Relaxed structures from a DFT study of one Zr atom on free-standing monolayer h-BN with a 21.8° tilt boundary of pentagons and heptagons, with B-B bonds

They can include metastable forms and reference structures, such as a clean host or a free molecule. Learned potentials proposed many of the starting structures, and made any amorphous part.

A slab (B48N48Zr), relaxed in r2SCAN+rVV10:
97
Lattice="13.252 0 0 0 19.331 0 0 0 14" pbc="T T F"
N 3.402 9.656 5.115
N 10.027 9.659 5.083
B 10.891 8.551 5.197
B 4.266 10.764 5.225
B 10.891 10.763 5.219
B 4.263 8.55 5.256
N 5.636 8.943 5.295
N 12.264 8.941 5.252
B 8.632 9.657 5.342
N 5.638 10.372 5.276
N 12.264 10.371 5.267
N 10.397 7.26 5.407
B 2.006 9.657 5.36
N 3.775 12.058 5.431
N 3.77 7.263 5.494
B 0.028 7.97 5.488
B 6.653 7.972 5.504
N 1.437 8.294 5.52
N 8.064 8.294 5.489
N 1.44 11.023 5.494
N 8.065 11.02 5.504
B 0.03 11.342 5.485
B 6.656 11.343 5.495
N 10.4 12.052 5.45
B 2.345 7.132 5.63
B 8.972 7.131 5.561
B 2.349 12.186 5.572
B 8.974 12.181 5.597
B 11.373 6.249 5.672
N 6.156 6.597 5.705
N 12.787 6.59 5.664
N 6.163 12.722 5.678
N 12.789 12.721 5.671
B 4.751 13.071 5.698
B 11.376 13.063 5.712
N 8.501 5.794 5.832
B 4.743 6.249 5.759
N 1.881 13.527 5.832
B 0.465 5.515 5.929
B 7.089 5.518 5.922
N 1.876 5.796 5.913
N 8.506 13.517 5.878
B 0.469 13.8 5.892
B 7.093 13.797 5.929
B 9.455 4.725 6.047
N 10.89 4.931 5.967
N 4.271 14.393 6.001
N 10.895 14.379 6.033
N 4.262 4.935 6.09
B 2.836 14.598 6.057
B 9.459 14.583 6.115
B 11.838 3.868 6.205
N 6.62 4.179 6.219
N 13.249 4.167 6.2
B 2.826 4.727 6.174
N 0.001 15.146 6.169
N 6.626 15.139 6.218
B 5.214 3.867 6.314
B 11.847 15.441 6.258
B 5.22 15.457 6.256
N 8.976 3.417 6.403
N 2.358 15.912 6.388
B 0.94 16.204 6.441
N 11.363 2.534 6.469
B 7.557 3.125 6.488
N 8.983 15.89 6.48
B 7.56 16.19 6.523
N 4.758 16.797 6.55
N 4.757 2.533 6.628
B 0.929 3.125 6.56
N 2.348 3.424 6.557
N 11.38 16.776 6.575
B 12.288 1.423 6.702
B 9.95 2.399 6.692
B 3.327 16.94 6.688
B 12.299 17.896 6.746
B 5.672 1.396 6.798
N 7.083 1.778 6.811
B 9.955 16.909 6.78
N 0.456 17.55 6.76
N 7.082 17.539 6.832
B 5.671 17.932 6.774
N 0.433 1.764 6.859
B 3.331 2.395 6.86
N 5.131 19.328 6.937
N 11.756 19.315 6.935
B 3.689 0.009 7.189
B 8.078 0.823 7.156
N 9.48 1.173 7.207
N 2.844 18.173 7.155
B 1.442 18.509 7.179
B 8.076 18.496 7.181
B 10.303 19.323 7.207
N 9.48 18.143 7.263
N 2.884 1.175 7.369
B 1.45 0.84 7.454
Zr 12.987 0.597 8.917

A slab (B48N48Zr), relaxed in r2SCAN+rVV10:
97
Lattice="13.252 0 0 0 19.331 0 0 0 14" pbc="T T F"
N 10.026 9.658 5.142
N 3.4 9.661 5.165
B 10.889 10.768 5.237
B 4.264 8.553 5.288
B 10.89 8.556 5.3
N 5.637 8.946 5.335
N 12.263 8.948 5.338
N 5.635 10.374 5.348
N 12.263 10.377 5.298
B 4.262 10.765 5.306
B 2.005 9.66 5.42
B 8.632 9.662 5.405
N 10.395 12.063 5.433
N 3.773 7.264 5.519
N 8.063 11.026 5.54
B 0.026 11.348 5.525
N 3.769 12.052 5.548
N 10.4 7.272 5.555
B 0.028 7.98 5.577
B 6.655 7.979 5.574
N 1.438 8.3 5.577
N 8.064 8.303 5.585
N 1.434 11.024 5.567
B 6.653 11.344 5.556
B 8.971 12.188 5.602
B 2.348 7.138 5.675
B 8.974 7.145 5.695
B 2.343 12.181 5.677
N 12.784 12.73 5.681
B 11.37 13.077 5.694
B 4.749 6.257 5.803
B 11.376 6.263 5.831
N 6.162 6.605 5.774
N 12.788 6.608 5.79
N 6.156 12.72 5.755
B 4.744 13.062 5.812
N 8.5 13.524 5.882
B 0.458 13.805 5.935
B 0.467 5.532 6.036
B 7.094 5.533 6.03
N 1.879 5.808 5.97
N 8.505 5.812 5.983
N 1.873 13.52 5.953
B 7.09 13.796 5.972
N 10.886 14.395 6.003
N 4.269 4.944 6.134
N 4.261 14.379 6.141
B 9.453 14.594 6.099
B 2.833 4.739 6.211
B 9.46 4.746 6.226
N 10.895 4.949 6.159
B 2.828 14.57 6.232
N 13.238 15.154 6.165
B 11.834 15.461 6.244
N 0 4.194 6.334
N 6.626 4.193 6.321
N 6.622 15.137 6.263
B 5.22 15.448 6.34
B 5.221 3.881 6.379
B 11.847 3.884 6.399
N 8.976 15.899 6.465
B 0.899 16.208 6.517
B 7.558 16.195 6.534
B 0.933 3.135 6.628
B 7.562 3.14 6.612
N 2.356 3.435 6.572
N 8.982 3.438 6.576
N 2.346 15.892 6.597
N 4.766 16.795 6.605
N 11.374 16.791 6.582
N 4.758 2.543 6.676
N 11.383 2.547 6.697
B 3.35 16.938 6.788
B 9.95 16.919 6.767
N 7.08 17.543 6.848
B 5.676 17.935 6.815
B 12.279 17.925 6.824
B 5.671 1.405 6.856
B 12.299 1.408 6.886
N 0.449 1.794 6.942
N 7.08 1.788 6.9
B 3.33 2.409 6.851
B 9.957 2.414 6.862
N 0.442 17.542 6.859
N 5.126 -0.001 6.982
N 11.742 19.326 6.994
B 3.687 0.007 7.23
B 8.074 0.824 7.224
N 9.471 18.147 7.25
B 8.075 18.497 7.195
B 10.303 19.325 7.219
B 1.441 0.821 7.287
N 2.855 1.167 7.299
N 9.472 1.17 7.297
N 2.857 18.152 7.281
B 1.393 18.54 7.417
Zr 1.695 16.834 8.858

A slab (B48N48Zr, net moment 2 μB), relaxed in r2SCAN+rVV10:
97
Lattice="13.252 0 0 0 19.331 0 0 0 14" pbc="T T F"
N 3.401 9.668 5.008
N 10.031 9.669 5.007
B 4.265 8.562 5.137
B 10.893 8.562 5.14
B 4.264 10.775 5.136
B 10.894 10.774 5.149
N 5.638 8.954 5.18
N 12.266 8.954 5.196
N 5.638 10.383 5.178
N 12.266 10.382 5.203
B 2.009 9.668 5.282
B 8.636 9.668 5.267
N 3.774 7.275 5.377
N 10.401 7.274 5.374
B 0.031 7.987 5.434
B 6.656 7.987 5.417
N 1.44 8.308 5.442
N 8.066 8.308 5.424
N 1.441 11.027 5.448
N 8.066 11.029 5.423
B 0.031 11.347 5.447
B 6.655 11.351 5.412
N 3.773 12.063 5.376
N 10.401 12.062 5.388
B 2.349 7.149 5.536
B 8.975 7.149 5.525
B 2.349 12.187 5.541
B 8.974 12.187 5.525
N 6.162 6.612 5.62
N 12.788 6.613 5.636
N 6.161 12.727 5.608
B 4.749 6.267 5.657
B 11.376 6.268 5.666
N 12.788 12.72 5.661
B 4.748 13.072 5.651
B 11.376 13.064 5.687
N 1.88 5.817 5.83
N 8.505 5.817 5.819
N 1.88 13.518 5.84
N 8.503 13.522 5.802
B 0.468 5.542 5.893
B 7.093 5.54 5.875
B 0.469 13.79 5.916
B 7.091 13.801 5.853
N 4.269 4.954 5.992
N 10.894 4.956 6.003
N 4.268 14.385 5.984
N 10.894 14.379 6.021
B 9.454 14.584 6.048
B 2.833 4.752 6.071
B 9.458 4.754 6.07
B 2.834 14.585 6.073
N 6.621 15.143 6.141
B 5.219 3.891 6.237
N -0.001 4.204 6.197
N 6.624 4.201 6.173
N 0 15.127 6.23
B 5.216 15.451 6.22
B 11.845 3.896 6.26
B 11.85 15.425 6.301
N 2.355 3.448 6.434
N 8.978 3.449 6.432
N 2.358 15.891 6.434
N 8.967 15.898 6.363
B 7.55 16.198 6.426
N 4.755 2.554 6.542
B 7.557 3.149 6.47
B 0.935 3.152 6.489
B 0.941 16.187 6.497
N 4.756 16.788 6.528
N 11.38 2.561 6.571
N 11.38 16.773 6.616
B 5.665 1.413 6.729
B 3.329 2.423 6.717
B 9.951 2.429 6.728
B 3.332 16.918 6.71
B 9.936 16.902 6.69
N 7.072 17.547 6.749
B 5.663 17.932 6.718
B 12.297 1.426 6.757
N 0.453 1.802 6.793
N 7.072 1.799 6.769
N 0.467 17.537 6.79
B 12.312 17.93 6.816
N 5.119 0.006 6.86
N 11.749 0.018 6.886
B 3.681 0.006 7.095
B 10.305 0.025 7.119
B 1.449 0.834 7.108
B 8.065 0.836 7.101
N 9.47 18.162 7.132
B 1.457 18.505 7.105
B 8.055 18.512 7.097
N 2.848 1.181 7.158
N 9.462 1.186 7.16
N 2.854 18.16 7.153
Zr 10.965 17.501 8.993

A slab (B48N48Zr, net moment 2 μB), relaxed in r2SCAN+rVV10:
97
Lattice="13.252 0 0 0 19.331 0 0 0 14" pbc="T T F"
N 10.031 9.669 5.03
N 3.403 9.671 5.055
B 4.267 8.563 5.174
B 10.895 8.564 5.175
N 5.64 8.955 5.219
N 12.267 8.956 5.227
N 5.638 10.384 5.232
N 12.267 10.385 5.215
B 4.265 10.776 5.195
B 10.894 10.776 5.156
B 2.01 9.669 5.322
B 8.637 9.67 5.296
N 3.777 7.273 5.404
N 10.403 7.278 5.42
N 8.067 11.032 5.448
N 3.772 12.061 5.445
N 10.401 12.065 5.38
B 0.033 7.989 5.465
B 6.658 7.988 5.454
N 1.442 8.308 5.473
N 8.068 8.31 5.463
N 1.44 11.028 5.49
B 0.031 11.351 5.465
B 6.656 11.352 5.456
B 8.975 12.192 5.532
B 2.352 7.148 5.562
B 8.977 7.152 5.568
B 2.348 12.186 5.6
B 4.753 6.265 5.684
B 11.378 6.273 5.707
N 6.165 6.612 5.654
N 12.79 6.616 5.67
N 6.16 12.726 5.664
N 12.789 12.727 5.659
B 4.747 13.071 5.719
B 11.376 13.07 5.668
N 8.504 13.527 5.814
B 0.471 5.543 5.918
B 7.096 5.542 5.913
N 1.883 5.815 5.851
N 8.508 5.82 5.863
N 1.878 13.517 5.903
B 0.467 13.795 5.94
B 7.092 13.801 5.894
N 4.273 4.95 6.012
N 10.896 4.962 6.044
N 10.892 14.386 5.98
B 9.457 14.593 6.045
B 2.837 4.748 6.087
B 9.461 4.757 6.115
N 4.266 14.383 6.061
N 0.002 4.205 6.219
N 6.63 4.201 6.209
B 2.831 14.583 6.153
N 6.624 15.14 6.194
N 13.25 15.136 6.24
B 11.84 15.443 6.238
B 5.224 3.887 6.262
B 11.848 3.902 6.29
B 5.219 15.448 6.287
N 2.36 3.441 6.442
N 8.977 15.901 6.395
B 0.94 3.15 6.497
B 7.563 3.151 6.511
N 8.983 3.451 6.478
N 2.352 15.887 6.529
B 7.558 16.196 6.464
N 11.367 16.781 6.497
N 4.764 2.549 6.56
N 11.38 2.568 6.599
B 0.931 16.177 6.576
N 4.761 16.785 6.594
B 3.336 2.415 6.727
B 9.947 16.92 6.684
B 12.274 17.897 6.749
B 5.674 1.409 6.756
B 12.298 1.443 6.781
N 0.453 1.8 6.795
N 7.083 1.798 6.805
B 9.955 2.431 6.771
B 3.336 16.918 6.787
N 7.081 17.547 6.772
B 5.671 17.931 6.758
N 5.134 0.005 6.895
N 11.751 0.01 6.914
N 0.436 17.539 6.883
B 3.693 0.006 7.128
B 10.293 0.007 7.145
B 1.455 0.829 7.123
B 8.073 0.835 7.135
B 8.073 18.506 7.108
N 2.86 1.176 7.172
N 9.474 1.184 7.213
N 2.869 18.164 7.211
N 9.474 18.157 7.161
B 1.464 18.519 7.171
Zr 12.996 18.878 8.97

A slab (B48N48Zr, net moment 2 μB), relaxed in r2SCAN+rVV10:
97
Lattice="13.252 0 0 0 19.331 0 0 0 14" pbc="T T F"
Zr 12.847 17.007 5.639
N 3.401 9.667 6.18
N 10.026 9.666 6.179
B 4.264 8.558 6.299
B 10.89 8.558 6.302
B 4.264 10.771 6.329
B 10.889 10.769 6.326
N 5.637 8.95 6.354
N 12.263 8.95 6.355
B 2.008 9.663 6.447
B 8.633 9.663 6.45
N 5.637 10.379 6.373
N 12.263 10.378 6.371
N 3.772 7.269 6.525
N 10.397 7.27 6.536
B 0.028 7.982 6.589
B 6.654 7.982 6.586
N 1.438 8.304 6.597
N 8.064 8.304 6.6
N 1.438 11.023 6.623
N 8.064 11.021 6.627
B 0.029 11.341 6.616
B 6.654 11.342 6.621
N 3.773 12.055 6.588
N 10.397 12.052 6.587
B 2.347 7.143 6.682
B 8.973 7.144 6.693
B 2.348 12.178 6.738
B 8.971 12.178 6.737
B 4.747 6.26 6.806
B 11.372 6.264 6.826
N 6.159 6.606 6.779
N 12.785 6.609 6.79
N 6.16 12.715 6.839
N 12.786 12.717 6.833
B 4.749 13.059 6.883
B 11.37 13.054 6.881
B 0.465 5.536 7.04
B 7.091 5.536 7.039
N 1.877 5.811 6.971
N 8.503 5.813 6.988
N 1.879 13.51 7.048
N 8.501 13.51 7.036
N 4.266 4.945 7.133
B 0.47 13.78 7.083
B 7.09 13.787 7.092
B 2.83 4.744 7.207
B 9.455 4.751 7.243
N 10.891 4.955 7.172
N 4.271 14.367 7.237
N 10.883 14.359 7.233
N 6.622 4.197 7.336
N 13.247 4.201 7.349
B 2.839 14.565 7.324
B 9.45 14.574 7.276
B 5.217 3.884 7.386
B 11.841 3.895 7.428
N 6.624 15.128 7.389
N 13.25 15.133 7.379
B 11.828 15.426 7.443
B 5.22 15.435 7.472
B 0.93 3.145 7.628
B 7.555 3.147 7.643
N 2.351 3.439 7.564
N 8.975 3.448 7.614
N 8.977 15.894 7.599
N 4.754 2.547 7.689
N 2.368 15.862 7.719
B 0.954 16.175 7.713
B 7.555 16.189 7.654
N 11.38 16.79 7.709
B 3.326 2.417 7.848
N 11.375 2.565 7.756
N 4.759 16.773 7.777
B 5.664 1.408 7.893
B 12.286 1.427 7.938
N 0.445 1.799 7.939
N 7.071 1.796 7.943
B 9.948 2.43 7.919
B 9.94 16.925 7.871
N 7.075 17.543 7.942
B 5.666 17.924 7.924
B 12.286 17.964 7.916
N 5.118 0 8.039
B 3.337 16.901 7.962
N 0.448 17.531 7.998
N 11.735 0.028 8.097
B 1.444 0.833 8.241
B 3.677 0.003 8.26
B 10.296 0.017 8.303
B 8.065 0.837 8.278
N 2.843 1.176 8.289
N 9.468 18.164 8.322
B 1.455 18.511 8.278
B 8.068 18.508 8.263
N 9.461 1.188 8.361
N 2.848 18.158 8.351

A slab (B48N48Zr, net moment 2 μB), relaxed in r2SCAN+rVV10:
97
Lattice="13.252 0 0 0 19.331 0 0 0 14" pbc="T T F"
Zr 0.352 0 5.889
N 3.399 9.665 5.932
N 10.024 9.665 5.924
B 4.262 8.558 6.062
B 10.888 8.559 6.057
N 5.634 8.951 6.113
N 12.261 8.951 6.105
N 5.634 10.38 6.112
N 12.261 10.38 6.104
B 4.262 10.773 6.061
B 10.888 10.771 6.056
B 2.005 9.665 6.189
B 8.63 9.665 6.191
N 3.77 7.268 6.29
N 10.395 7.272 6.296
B 0.027 7.983 6.337
B 6.651 7.983 6.344
N 1.436 8.303 6.344
N 1.436 11.028 6.343
B 0.027 11.348 6.335
B 6.651 11.348 6.343
N 3.77 12.063 6.288
N 10.395 12.059 6.294
B 2.345 7.141 6.435
N 8.061 8.305 6.352
N 8.061 11.026 6.351
B 2.345 12.19 6.433
B 8.97 12.184 6.449
N 6.157 6.607 6.541
N 12.784 6.607 6.538
B 8.97 7.147 6.451
N 6.157 12.724 6.539
N 12.784 12.724 6.536
B 4.745 6.259 6.568
B 11.371 6.266 6.58
B 4.745 13.073 6.565
B 11.371 13.065 6.577
N 1.876 5.803 6.713
N 8.5 5.816 6.747
N 1.876 13.528 6.711
N 8.5 13.516 6.744
B 0.464 5.532 6.776
B 7.088 5.536 6.798
B 0.464 13.8 6.774
B 7.088 13.795 6.795
N 4.264 4.942 6.889
N 10.889 4.956 6.923
N 4.264 14.39 6.886
N 10.889 14.375 6.92
B 2.83 14.595 6.949
B 2.83 4.736 6.952
B 9.452 4.753 6.998
B 9.452 14.578 6.996
B 5.215 3.879 7.141
N 6.619 4.196 7.091
N 13.247 4.188 7.069
N 6.619 15.136 7.088
N 13.247 15.143 7.067
B 5.215 15.452 7.139
B 11.837 3.895 7.165
B 11.837 15.436 7.163
B 0.935 3.138 7.339
N 2.352 3.424 7.304
N 2.352 15.907 7.302
B 0.936 16.194 7.337
N 4.754 2.542 7.448
B 7.552 3.146 7.392
N 8.972 3.449 7.363
N 8.972 15.882 7.36
B 7.552 16.185 7.39
N 4.754 16.789 7.446
N 11.367 2.569 7.495
N 11.367 16.762 7.493
B 5.665 1.403 7.647
B 12.267 1.425 7.642
N 0.447 1.773 7.641
B 3.329 2.404 7.622
B 3.329 16.927 7.621
N 0.447 17.558 7.64
B 5.665 17.928 7.646
B 12.267 17.907 7.641
N 7.072 1.794 7.687
B 9.942 2.429 7.653
B 9.942 16.902 7.651
N 7.072 17.537 7.685
N 5.125 0 7.795
N 11.736 0 7.808
B 3.687 0 8.048
B 10.284 0 8.021
B 8.063 0.83 8.009
B 8.063 18.501 8.008
B 1.454 0.817 8.058
N 2.859 1.177 8.111
N 9.463 1.177 8.074
N 2.859 18.154 8.111
N 9.463 18.154 8.073
B 1.454 18.514 8.057

A slab (B48N48Zr), relaxed in r2SCAN+rVV10:
97
Lattice="13.252 0 0 0 19.331 0 0 0 14" pbc="T T F"
N 10.025 9.632 4.935
N 3.404 9.642 5.002
B 10.886 10.746 5.036
B 10.894 8.537 5.137
N 12.262 10.361 5.113
B 4.26 10.754 5.118
B 4.273 8.54 5.16
N 5.645 8.933 5.198
N 12.268 8.932 5.177
B 8.637 9.643 5.243
N 5.634 10.363 5.171
B 2.013 9.651 5.285
N 3.761 12.044 5.347
N 10.385 12.034 5.259
N 3.789 7.259 5.447
N 1.434 11.006 5.428
N 8.058 11.005 5.371
B 0.023 11.325 5.389
B 6.648 11.335 5.379
B 8.961 12.167 5.436
N 10.408 7.268 5.471
B 0.037 7.989 5.502
B 6.666 7.975 5.482
N 1.449 8.302 5.497
N 8.075 8.292 5.486
B 2.338 12.167 5.523
B 2.366 7.152 5.642
N 6.143 12.712 5.565
N 12.775 12.693 5.602
B 11.357 13.024 5.602
B 4.73 13.06 5.615
N 6.182 6.606 5.733
B 8.987 7.14 5.653
N 8.481 13.498 5.732
B 4.77 6.266 5.772
N 12.801 6.639 5.82
N 1.866 13.493 5.844
B 7.069 13.789 5.799
B 11.386 6.305 5.867
B 0.453 13.754 5.923
N 1.905 5.849 6.044
N 8.524 5.826 6.044
N 10.865 14.313 5.981
N 4.244 14.375 5.953
B 9.43 14.548 6.02
B 7.113 5.546 6.057
B 2.812 14.567 6.08
N 6.592 15.133 6.089
N 4.299 4.967 6.16
B 0.492 5.606 6.188
B 5.187 15.449 6.179
B 2.869 4.794 6.309
N 10.905 5.04 6.34
N 13.231 15.066 6.314
B 5.247 3.898 6.416
N 6.654 4.206 6.371
B 9.476 4.785 6.402
B 11.812 15.327 6.351
N 8.939 15.85 6.392
B 7.525 16.181 6.391
N 2.331 15.866 6.482
N 4.72 16.79 6.494
B 0.913 16.122 6.644
N 4.782 2.559 6.714
B 7.588 3.161 6.719
N 0.031 4.334 6.698
B 3.291 16.927 6.688
N 7.048 17.541 6.681
B 5.641 17.927 6.681
B 5.694 1.404 6.839
N 2.406 3.521 6.777
N 9.006 3.477 6.818
B 11.859 4.071 6.794
N 11.323 16.601 6.765
B 9.902 16.83 6.801
N 5.117 0.001 6.878
N 7.11 1.792 6.934
B 3.361 2.444 6.954
B 1.001 3.31 7.021
B 3.671 0.009 7.11
N 0.415 17.437 7.089
N 2.81 18.188 7.096
B 8.043 18.487 7.065
B 8.112 0.816 7.222
B 12.216 17.655 7.161
N 9.408 18.09 7.204
N 2.875 1.182 7.336
B 9.977 2.486 7.267
B 1.401 18.502 7.276
N 11.38 2.848 7.372
B 1.46 0.897 7.498
N 9.519 1.142 7.479
B 10.276 19.203 7.494
N 0.522 2.039 7.564
N 11.676 18.909 7.652
B 12.364 2.012 7.972
Zr 13.003 0.209 9.065

A slab (B48N48Zr), relaxed in r2SCAN+rVV10:
97
Lattice="13.252 0 0 0 19.331 0 0 0 14" pbc="T T F"
N 3.405 9.655 5.851
N 10.033 9.655 5.853
B 4.267 8.548 5.973
B 10.895 8.548 5.974
N 5.64 8.941 6.022
N 12.268 8.94 6.025
N 5.64 10.369 6.024
N 12.268 10.37 6.027
B 4.267 10.762 5.978
B 10.895 10.762 5.977
Zr 1.875 19.303 6.005
B 2.009 9.655 6.099
B 8.636 9.655 6.099
N 3.775 7.257 6.191
N 10.403 7.256 6.186
B 0.033 7.965 6.235
B 6.658 7.97 6.239
N 1.442 8.29 6.244
N 8.068 8.291 6.246
N 1.442 11.02 6.248
N 8.068 11.018 6.249
B 0.033 11.344 6.239
B 6.658 11.339 6.243
N 3.775 12.052 6.199
N 10.403 12.053 6.192
B 2.349 7.128 6.329
B 8.977 7.13 6.331
B 2.349 12.181 6.336
B 8.977 12.179 6.336
B 11.378 6.241 6.441
N 6.163 6.592 6.425
N 12.791 6.583 6.411
N 6.163 12.717 6.433
N 12.792 12.726 6.417
B 11.379 13.068 6.448
B 4.75 6.245 6.455
B 4.751 13.064 6.464
B 0.469 5.501 6.636
N 1.88 5.787 6.592
N 8.507 5.793 6.602
N 1.88 13.521 6.602
N 8.507 13.516 6.61
B 0.47 13.808 6.644
N 10.898 4.922 6.748
B 7.094 5.517 6.663
B 7.095 13.792 6.672
B 2.832 4.722 6.83
B 9.461 4.725 6.83
N 4.268 4.925 6.765
N 4.269 14.383 6.776
N 10.898 14.388 6.755
B 2.833 14.586 6.841
B 9.462 14.584 6.838
N 0.003 4.148 6.9
N 0.004 15.161 6.907
B 5.219 3.862 7.006
B 11.846 3.853 6.977
N 6.624 4.175 6.952
N 6.625 15.133 6.962
B 5.219 15.446 7.017
B 11.847 15.457 6.983
B 0.933 3.089 7.196
B 7.562 3.125 7.243
N 2.353 3.412 7.177
N 8.982 3.42 7.189
N 2.353 15.896 7.189
N 8.983 15.89 7.197
B 0.934 16.22 7.202
N 4.753 2.519 7.3
N 11.38 2.52 7.29
B 7.562 16.184 7.251
N 4.753 16.789 7.311
N 11.381 16.79 7.295
B 3.326 2.389 7.444
B 5.677 1.388 7.507
B 12.283 1.379 7.486
N 0.454 1.727 7.506
B 9.954 2.397 7.484
B 3.326 16.919 7.456
B 9.954 16.913 7.489
N 0.456 17.585 7.506
B 5.678 17.921 7.513
B 12.283 17.932 7.486
N 7.08 1.779 7.554
N 7.081 17.53 7.56
N 5.146 19.32 7.653
N 11.726 19.321 7.654
B 3.703 19.32 7.847
B 8.072 0.82 7.898
N 2.835 1.14 7.902
N 2.835 18.168 7.914
B 8.072 18.491 7.9
B 10.295 19.321 7.903
N 9.469 1.168 7.959
N 9.47 18.143 7.961
B 1.405 0.79 8.141
B 1.404 18.521 8.149

A slab (B48N48Zr), relaxed in r2SCAN+rVV10:
97
Lattice="13.252 0 0 0 19.331 0 0 0 14" pbc="T T F"
Zr 13.006 0.216 4.932
B 12.368 2.014 6.034
N 11.68 18.91 6.343
N 0.526 2.04 6.442
B 1.464 0.897 6.503
N 9.523 1.142 6.523
B 10.279 19.203 6.502
N 11.384 2.848 6.637
N 2.879 1.181 6.668
B 9.981 2.486 6.741
B 1.405 18.5 6.713
B 8.116 0.816 6.779
B 12.221 17.654 6.827
N 9.412 18.089 6.786
B 3.675 0.008 6.886
N 0.42 17.435 6.897
N 2.815 18.186 6.892
B 8.047 18.485 6.929
B 1.005 3.308 6.991
N 5.121 -0.001 7.12
N 7.114 1.79 7.073
B 3.365 2.442 7.057
B 5.697 1.402 7.167
N 2.41 3.518 7.238
N 9.009 3.475 7.194
B 11.863 4.069 7.219
N 11.327 16.598 7.219
B 9.906 16.828 7.186
N 4.786 2.556 7.298
B 7.591 3.159 7.293
N 0.035 4.332 7.316
B 0.918 16.119 7.339
B 3.296 16.924 7.297
N 7.052 17.538 7.311
B 5.645 17.924 7.311
N 2.336 15.861 7.499
N 4.724 16.787 7.493
B 5.251 3.894 7.601
N 6.658 4.202 7.646
B 9.479 4.783 7.612
B 11.816 15.323 7.633
N 8.943 15.847 7.595
B 7.53 16.179 7.598
B 2.873 4.79 7.709
N 10.909 5.038 7.674
N 13.235 15.062 7.669
B 0.496 5.604 7.826
B 5.191 15.445 7.808
N 4.303 4.962 7.86
B 2.816 14.563 7.904
N 6.596 15.13 7.899
B 7.116 5.542 7.96
N 1.909 5.845 7.972
N 8.528 5.823 7.972
N 10.869 14.31 8.004
N 4.248 14.371 8.032
B 9.434 14.545 7.967
B 11.389 6.303 8.146
N 1.87 13.489 8.142
B 0.457 13.751 8.063
B 4.774 6.262 8.248
N 12.805 6.637 8.193
B 7.073 13.786 8.191
N 6.186 6.602 8.285
N 8.485 13.496 8.258
B 2.37 7.149 8.373
B 8.991 7.138 8.36
N 6.147 12.71 8.427
N 12.78 12.691 8.387
B 11.361 13.022 8.387
B 4.734 13.057 8.375
N 10.412 7.267 8.541
B 0.041 7.988 8.507
B 6.669 7.973 8.531
N 1.453 8.3 8.512
N 8.079 8.29 8.525
B 2.342 12.165 8.469
N 3.792 7.257 8.571
N 1.438 11.005 8.569
N 8.062 11.004 8.628
B 0.027 11.324 8.606
B 6.652 11.333 8.619
N 3.765 12.042 8.646
B 8.965 12.166 8.558
B 2.017 9.65 8.719
N 10.39 12.034 8.734
N 5.649 8.932 8.813
N 12.272 8.932 8.827
B 8.64 9.642 8.761
N 5.638 10.362 8.832
B 4.276 8.539 8.852
B 10.898 8.537 8.87
N 12.266 10.361 8.886
B 4.264 10.754 8.882
N 3.408 9.642 9.003
B 10.89 10.746 8.962
N 10.029 9.633 9.068
